Relaxed structures from a DFT study of gaseous SnHCl3; name: trichlorohydridotin

They can include metastable forms and fragments. An ion may have rearranged or come apart. Learned potentials proposed many of the starting structures.

The cation of SnHCl3 (3 Cl, 1 H and 1 Sn atoms, charge +1, doublet), relaxed in ωB97X-D3(BJ):
5
pbc="F F F"
Sn 0.097 -0.25 -0.356
H 0.408 -1.866 -0.64
Cl 0.051 1.338 -1.918
Cl 1.022 0.614 1.646
Cl -1.577 0.165 1.268

The anion of SnHCl3 (3 Cl, 1 H and 1 Sn atoms, charge -1, doublet), relaxed in ωB97X-D3(BJ):
5
pbc="F F F"
Sn -0.124 0.169 0.005
H 0.789 -1.293 -0.121
Cl -0.853 0.177 -2.39
Cl 1.796 1.598 0.667
Cl -1.608 -0.65 1.838
